Relaxed structures: Fm-3m Au(111) on P-1 Te3SeO8(001)

13 cells of Au(111) on 3 of Te3SeO8(001), with [1-21] along [100]; the film is strained by +2.6% and −4.3% in the plane and +1.2% along its normal. The learned potential PET-MAD placed the film on the substrate, for up to three pairs of terminations. DFT then relaxed up to 6 Å on each side of the interface, with the rest of the substrate held and the rest of the film rigid, and the same atoms of each slab alone.

The strained slab of Fm-3m Au(111) alone (Au65), relaxed in r2SCAN+rVV10:
65
Lattice="4.8199 0 0 2.3038 19.3847 0 0 0 23.04" pbc="T T F"
Au 3.031 1.041 6.706
Au 0.613 2.532 6.706
Au 3.015 4.023 6.707
Au 5.416 5.514 6.707
Au 2.998 7.005 6.707
Au 5.4 8.497 6.707
Au 2.982 9.988 6.708
Au 5.384 11.479 6.707
Au 2.966 12.971 6.707
Au 5.368 14.462 6.707
Au 2.95 15.953 6.706
Au 5.351 17.444 6.706
Au 2.933 18.935 6.706
Au 4.688 1.035 9.139
Au 2.27 2.526 9.139
Au 4.672 4.017 9.139
Au 2.255 5.508 9.139
Au 4.656 7 9.139
Au 2.238 8.491 9.139
Au 4.64 9.983 9.139
Au 2.222 11.474 9.139
Au 4.623 12.965 9.139
Au 2.205 14.456 9.139
Au 4.607 15.947 9.139
Au 2.189 17.438 9.139
Au 4.59 18.929 9.139
Au 1.509 1.031 11.522
Au 3.911 2.522 11.522
Au 1.493 4.014 11.522
Au 3.895 5.505 11.522
Au 1.477 6.996 11.522
Au 3.878 8.487 11.522
Au 1.46 9.978 11.522
Au 3.862 11.469 11.522
Au 6.264 12.96 11.522
Au 3.846 14.452 11.522
Au 6.248 15.943 11.522
Au 3.829 17.434 11.522
Au 6.231 18.925 11.522
Au 3.125 1.025 13.923
Au 0.706 2.516 13.923
Au 3.108 4.007 13.923
Au 0.69 5.498 13.923
Au 3.092 6.99 13.923
Au 5.494 8.481 13.923
Au 3.075 9.972 13.923
Au 5.477 11.463 13.923
Au 3.059 12.954 13.923
Au 5.461 14.445 13.923
Au 3.043 15.936 13.923
Au 5.445 17.427 13.923
Au 3.026 18.919 13.923
Au 4.747 1.024 16.386
Au 2.329 2.515 16.386
Au 4.731 4.006 16.386
Au 2.313 5.497 16.386
Au 4.715 6.989 16.386
Au 2.297 8.48 16.386
Au 4.698 9.971 16.386
Au 2.28 11.462 16.386
Au 4.682 12.953 16.386
Au 2.264 14.444 16.386
Au 4.666 15.935 16.386
Au 2.248 17.426 16.386
Au 4.649 18.918 16.386
